Relaxed surfaces of CaB6 (Pm-3m)

Miller indices refer to the conventional cell with roughly a = 4.2 Å. A slab's termination, or an adsorbate's site, needn't be the most stable one. Unless it was free, the lattice is the bulk crystal's, which may come from another functional.

A (100) slab with Ca beyond the crystal's formula (18 B and 4 Ca atoms), relaxed in r2SCAN:
22
Lattice="4.1369 0 0 0 4.1369 0 0 0 27.4306" pbc="T T F"
Ca 0 0 7.824
B 2.068 2.068 8.266
B 2.068 0.842 9.561
B 0.842 2.068 9.561
B 3.295 2.068 9.561
B 2.068 3.295 9.561
B 2.068 2.068 10.806
Ca 0 0 11.671
B 2.068 2.068 12.482
B 2.068 0.835 13.715
B 0.835 2.068 13.715
B 3.302 2.068 13.715
B 2.068 3.302 13.715
B 2.068 2.068 14.949
Ca 0 0 15.76
B 2.068 2.068 16.625
B 2.068 0.842 17.869
B 0.842 2.068 17.869
B 3.295 2.068 17.869
B 2.068 3.295 17.869
B 2.068 2.068 19.164
Ca 0 0 19.607

A (100) slab (36 B and 6 Ca atoms), relaxed in r2SCAN:
42
Lattice="4.1369 0 0 0 8.2737 0 0 0 27.4306" pbc="T T F"
Ca 0 0 7.965
B 2.068 1.93 8.446
B 2.068 6.343 8.446
B 2.068 3.302 9.471
B 2.068 4.971 9.471
B 0.824 2.065 9.6
B 3.312 2.065 9.6
B 0.824 6.209 9.6
B 3.312 6.209 9.6
B 2.068 0.813 9.767
B 2.068 7.461 9.767
B 2.068 2.146 10.806
B 2.068 6.128 10.806
Ca 0 4.137 11.534
Ca 0 0 11.733
B 2.068 2.108 12.492
B 2.068 6.166 12.492
B 2.068 0.843 13.715
B 0.834 2.081 13.715
B 3.303 2.081 13.715
B 2.068 3.314 13.715
B 2.068 4.96 13.715
B 0.834 6.193 13.715
B 3.303 6.193 13.715
B 2.068 7.43 13.715
B 2.068 2.108 14.938
B 2.068 6.166 14.938
Ca 0 0 15.697
Ca 0 4.137 15.897
B 2.068 2.146 16.625
B 2.068 6.128 16.625
B 2.068 0.813 17.664
B 2.068 7.461 17.664
B 0.824 2.065 17.83
B 3.312 2.065 17.83
B 0.824 6.209 17.83
B 3.312 6.209 17.83
B 2.068 3.302 17.959
B 2.068 4.971 17.959
B 2.068 1.93 18.984
B 2.068 6.343 18.984
Ca 0 0 19.466

A (100) slab with B6 beyond the crystal's formula (18 B and 2 Ca atoms), relaxed in r2SCAN:
20
Lattice="4.1369 0 0 0 4.1369 0 0 0 25.7597" pbc="T T F"
B 2.068 2.068 7.822
B 2.068 0.802 8.82
B 0.802 2.068 8.82
B 3.335 2.068 8.82
B 2.068 3.335 8.82
B 2.068 2.068 9.975
Ca 0 0 10.801
B 2.068 2.068 11.663
B 2.068 0.833 12.88
B 0.833 2.068 12.88
B 3.304 2.068 12.88
B 2.068 3.304 12.88
B 2.068 2.068 14.097
Ca 0 0 14.959
B 2.068 2.068 15.785
B 2.068 0.802 16.939
B 0.802 2.068 16.939
B 3.335 2.068 16.939
B 2.068 3.335 16.939
B 2.068 2.068 17.937
